Relaxed crystal structures

RbLiZnSe2 (P3m1), relaxed in r2SCAN+rVV10:
{"group": "P3m1", "cell": {"a": 4.195, "c": 8.045}, "sites": [["Rb", "1a", 0, 0, 0], ["Li", "1b", "1/3", "2/3", 0.3641], ["Zn", "1c", "2/3", "1/3", 0.5859], ["Se", "1b", "1/3", "2/3", 0.6944], ["Se", "1c", "2/3", "1/3", 0.287]]}

Rb2Se5 (C2/m), relaxed in r2SCAN+rVV10:
{"group": "C2/m", "cell": {"a": 10.942, "b": 8.431, "c": 5.156, "beta": 116.68}, "sites": [["Rb", "4i", 0.1824, 0.5, 0.3597], ["Se", "2a", 0, 0, 0], ["Se", "8j", 0.082, 0.2278, 0.7464]]}

ZnSe7 (C2), relaxed in r2SCAN+rVV10:
{"group": "C2", "cell": {"a": 6.579, "b": 4.899, "c": 12.874, "beta": 99.22}, "sites": [["Zn", "2a", 0, 0, 0], ["Se", "4c", 0.3111, 0.802, 0.1051], ["Se", "4c", 0.2449, 0.4903, 0.2419], ["Se", "4c", 0.5495, 0.4995, 0.3663], ["Se", "2b", 0, 0.3212, 0.5]]}

ZnSe6 (C2), relaxed in r2SCAN+rVV10:
{"group": "C2", "cell": {"a": 6.93, "b": 4.303, "c": 11.969, "beta": 107.35}, "sites": [["Zn", "2a", 0, 0, 0], ["Se", "4c", 0.3447, 0.8665, 0.1175], ["Se", "4c", 0.3603, 0.5249, 0.2784], ["Se", "4c", 0.3364, 0.8793, 0.4265]]}

ZnSe9 (C2), relaxed in r2SCAN+rVV10:
{"group": "C2", "cell": {"a": 7, "b": 4.316, "c": 16.865, "beta": 102.07}, "sites": [["Zn", "2a", 0, 0, 0], ["Se", "4c", 0.3231, 0.8638, 0.0809], ["Se", "4c", 0.3111, 0.5227, 0.1922], ["Se", "4c", 0.2629, 0.876, 0.2945], ["Se", "4c", 0.5607, 0.8826, 0.3966], ["Se", "2b", 0, 0.0377, 0.5]]}

ZnSe8 (C2), relaxed in r2SCAN+rVV10:
{"group": "C2", "cell": {"a": 7.337, "b": 3.931, "c": 15.165, "beta": 97.31}, "sites": [["Zn", "2a", 0, 0, 0], ["Se", "4c", 0.8585, 0.4886, 0.0852], ["Se", "4c", 0.0719, 0.5846, 0.217], ["Se", "4c", 0.9704, 0.2303, 0.3288], ["Se", "4c", 0.8717, 0.5961, 0.4424]]}

Zn2Se7 (C2), relaxed in r2SCAN+rVV10:
{"group": "C2", "cell": {"a": 5.379, "b": 6.11, "c": 13.635, "beta": 92.03}, "sites": [["Se", "2a", 0, 0, 0], ["Zn", "4c", 0.2696, 0.2328, 0.1024], ["Se", "4c", 0.5872, 0.0335, 0.1975], ["Se", "4c", 0.3179, 0.925, 0.3268], ["Se", "4c", 0.3243, 0.208, 0.4423]]}

ZnSe6 (C2), relaxed in r2SCAN+rVV10:
{"group": "C2", "cell": {"a": 5.284, "b": 6.301, "c": 11.284, "beta": 106.58}, "sites": [["Zn", "2a", 0, 0, 0], ["Se", "4c", 0.385, 0.8065, 0.12], ["Se", "4c", 0.1954, 0.6995, 0.2816], ["Se", "4c", 0.2815, 0.972, 0.4282]]}

ZnSe6 (C2), relaxed in r2SCAN:
{"group": "C2", "cell": {"a": 6.978, "b": 4.501, "c": 11.898, "beta": 107.22}, "sites": [["Zn", "2a", 0, 0, 0], ["Se", "4c", 0.3408, 0.8523, 0.1165], ["Se", "4c", 0.3553, 0.5296, 0.2787], ["Se", "4c", 0.3379, 0.8717, 0.4271]]}
